Relaxed structures: P6222 TaGe2(0001) on Pmmn Cu3Al(001)

2 cells of TaGe2(0001) on 2 of Cu3Al(001), with [11-20] along [010]; the film is strained by +3.0% and −2.6% in the plane and +0.1% along its normal. The learned potential PET-MAD placed the film on the substrate, for up to three pairs of terminations. DFT then relaxed up to 6 Å on each side of the interface, with the rest of the substrate held and the rest of the film rigid, and the same atoms of each slab alone.

The interface (12 Al, 36 Cu, 24 Ge and 12 Ta atoms), relaxed in r2SCAN+rVV10:
84
Lattice="0 5.0961 0 -8.3503 0 0 0 0 38.4" pbc="T T F"
Cu -6.264 1.264 6.737
Cu -2.089 1.264 6.737
Cu -6.265 3.83 6.736
Cu -2.089 3.83 6.736
Al -4.176 2.549 7.258
Al -0.001 2.549 7.258
Cu -4.175 5.094 7.338
Cu 0 5.094 7.338
Al -6.261 0 8.879
Al -2.086 0 8.879
Cu -6.263 2.547 8.894
Cu -2.087 2.547 8.894
Cu -4.175 1.281 9.585
Cu 0 1.281 9.585
Cu -4.176 3.815 9.585
Cu -0.001 3.815 9.585
Cu -6.263 1.276 11.065
Cu -2.087 1.276 11.065
Cu -6.263 3.819 11.063
Cu -2.088 3.819 11.063
Cu -4.175 0 11.794
Cu 0 0 11.794
Al -4.175 2.548 11.806
Al 0 2.548 11.806
Al -6.263 0 13.26
Al -2.088 0 13.26
Cu -6.263 2.548 13.272
Cu -2.088 2.548 13.272
Cu -4.173 1.271 14.032
Cu -0.002 1.272 14.013
Cu -4.174 3.825 14.013
Cu -0.003 3.826 14.032
Cu -6.27 1.282 15.479
Cu -2.083 1.282 15.488
Cu -6.258 3.816 15.479
Cu -2.095 3.815 15.488
Cu -4.195 0.003 16.219
Al -4.168 2.539 16.234
Al -0.01 2.559 16.233
Cu -8.334 5.095 16.22
Al -2.09 0.001 17.642
Al -6.265 0.001 17.732
Cu -6.265 2.549 17.715
Cu -2.09 2.549 17.868
Cu -8.344 1.263 18.426
Cu -4.188 3.836 18.426
Cu -4.189 1.269 18.53
Cu -8.342 3.83 18.53
Ge -7.593 0.022 20.417
Ge -0.769 2.531 20.381
Ge -3.414 2.57 20.382
Ge -4.941 5.079 20.417
Ta -2.092 0.003 20.474
Ta -6.267 2.551 20.466
Ge -5.589 1.254 22.669
Ge -2.768 1.309 22.666
Ta -0.004 1.286 22.655
Ge -6.946 3.847 22.669
Ta -4.18 3.816 22.655
Ge -1.417 3.793 22.667
Ge -6.942 1.25 24.918
Ta -4.18 1.275 24.939
Ge -1.417 1.304 24.916
Ge -2.767 3.799 24.917
Ta -0.005 3.827 24.939
Ge -5.593 3.852 24.918
Ge -7.649 0.003 27.167
Ge -4.888 0.002 27.167
Ta -2.092 0.004 27.166
Ge -0.713 2.55 27.167
Ta -6.267 2.552 27.166
Ge -3.474 2.551 27.167
Ge -5.609 1.252 29.409
Ge -2.747 1.303 29.406
Ta -0.003 1.278 29.364
Ta -4.179 3.826 29.364
Ge -1.434 3.8 29.409
Ge -6.922 3.851 29.406
Ta -4.175 1.285 31.523
Ta 0 3.833 31.523
Ge -1.346 1.24 31.756
Ge -7.017 1.336 31.755
Ge -5.521 3.788 31.756
Ge -2.842 3.884 31.755

The strained slab of P6222 TaGe2(0001) alone (24 Ge and 12 Ta atoms), relaxed in r2SCAN+rVV10:
36
Lattice="0 5.0961 0 -8.3503 0 0 0 0 25.6" pbc="T T F"
Ge -4.894 0.062 6.952
Ge -3.466 2.491 6.953
Ge -0.711 2.611 6.952
Ge -7.648 5.05 6.951
Ta -2.094 0.004 7.325
Ta -6.266 2.554 7.325
Ta -0.005 1.279 9.335
Ta -4.181 3.826 9.331
Ge -5.555 1.169 9.359
Ge -2.806 1.388 9.36
Ge -1.379 3.716 9.36
Ge -6.983 3.937 9.359
Ge -6.944 1.268 11.622
Ge -1.419 1.291 11.621
Ge -5.593 3.839 11.62
Ge -2.769 3.816 11.621
Ta -4.181 1.279 11.689
Ta -0.006 3.827 11.69
Ge -7.651 0.005 13.902
Ge -4.89 0.004 13.901
Ta -2.093 0.006 13.9
Ta -6.269 2.555 13.9
Ge -3.476 2.553 13.902
Ge -0.715 2.552 13.901
Ge -5.611 1.255 16.143
Ge -2.749 1.306 16.14
Ta -0.005 1.281 16.098
Ta -4.18 3.829 16.098
Ge -1.435 3.803 16.143
Ge -6.924 3.854 16.14
Ta -4.177 1.288 18.257
Ta -0.002 3.836 18.257
Ge -1.348 1.243 18.491
Ge -7.019 1.339 18.49
Ge -5.523 3.791 18.491
Ge -2.844 3.887 18.49

The interface (12 Al, 36 Cu, 24 Ge and 12 Ta atoms), relaxed in r2SCAN+rVV10:
84
Lattice="0 5.0961 0 -8.3503 0 0 0 0 38.4" pbc="T T F"
Cu -6.261 2.546 6.737
Cu -2.086 2.546 6.737
Al -6.263 5.094 6.691
Al -2.088 5.094 6.691
Cu -4.175 1.275 7.337
Cu 0 1.275 7.337
Cu -8.349 3.814 7.337
Cu -4.174 3.814 7.337
Cu -6.264 1.273 8.883
Cu -2.089 1.273 8.883
Cu -6.262 3.821 8.883
Cu -2.087 3.821 8.883
Al -4.176 2.548 9.591
Al -0.001 2.548 9.591
Cu -4.176 5.095 9.568
Cu 0 5.095 9.568
Al -6.263 0 11.076
Al -2.088 0 11.076
Cu -6.263 2.546 11.073
Cu -2.087 2.546 11.073
Cu -4.175 1.27 11.808
Cu 0 1.27 11.808
Cu -4.175 3.826 11.808
Cu 0 3.826 11.808
Cu -6.263 1.278 13.258
Cu -2.088 1.278 13.258
Cu -6.263 3.818 13.258
Cu -2.088 3.818 13.258
Cu -4.176 0 13.988
Cu -0.001 0 14.008
Al -4.176 2.548 14.029
Al -0.001 2.548 14.024
Al -2.093 0.012 15.471
Cu -6.271 2.543 15.52
Cu -2.082 2.553 15.52
Al -6.26 5.083 15.471
Cu -8.341 1.248 16.242
Cu -4.195 1.258 16.226
Cu -4.16 3.838 16.226
Cu -0.014 3.848 16.242
Cu -2.094 1.281 17.716
Cu -6.264 3.815 17.716
Cu -6.268 1.228 17.776
Cu -2.089 3.867 17.776
Al -0.004 2.548 18.343
Al -4.18 2.547 18.38
Cu -4.179 0 18.454
Cu -0.005 0 18.573
Ge -4.942 1.232 20.438
Ge -0.805 3.823 20.449
Ge -3.427 3.863 20.44
Ge -7.564 1.273 20.451
Ta -2.108 1.281 20.464
Ta -6.26 3.814 20.464
Ge -5.594 2.531 22.694
Ta -0.01 2.547 22.682
Ge -2.776 2.562 22.694
Ge -6.948 5.095 22.695
Ta -4.185 5.095 22.703
Ge -1.422 5.095 22.695
Ge -6.948 2.514 24.943
Ge -1.422 2.58 24.942
Ge -5.599 0.03 24.952
Ta -4.185 2.547 24.965
Ge -2.771 5.064 24.952
Ta -0.01 5.095 24.963
Ge -7.654 1.272 27.194
Ge -4.894 1.271 27.194
Ta -2.097 1.274 27.193
Ta -6.272 3.822 27.193
Ge -3.479 3.821 27.194
Ge -0.718 3.82 27.194
Ge -6.927 0.025 29.432
Ta -4.184 0 29.391
Ge -5.614 2.522 29.435
Ta -0.009 2.548 29.391
Ge -2.752 2.573 29.432
Ge -1.439 5.07 29.435
Ta -0.005 0.007 31.549
Ta -4.18 2.555 31.549
Ge -2.847 0.058 31.782
Ge -1.352 2.51 31.783
Ge -7.022 2.606 31.782
Ge -5.527 5.058 31.783
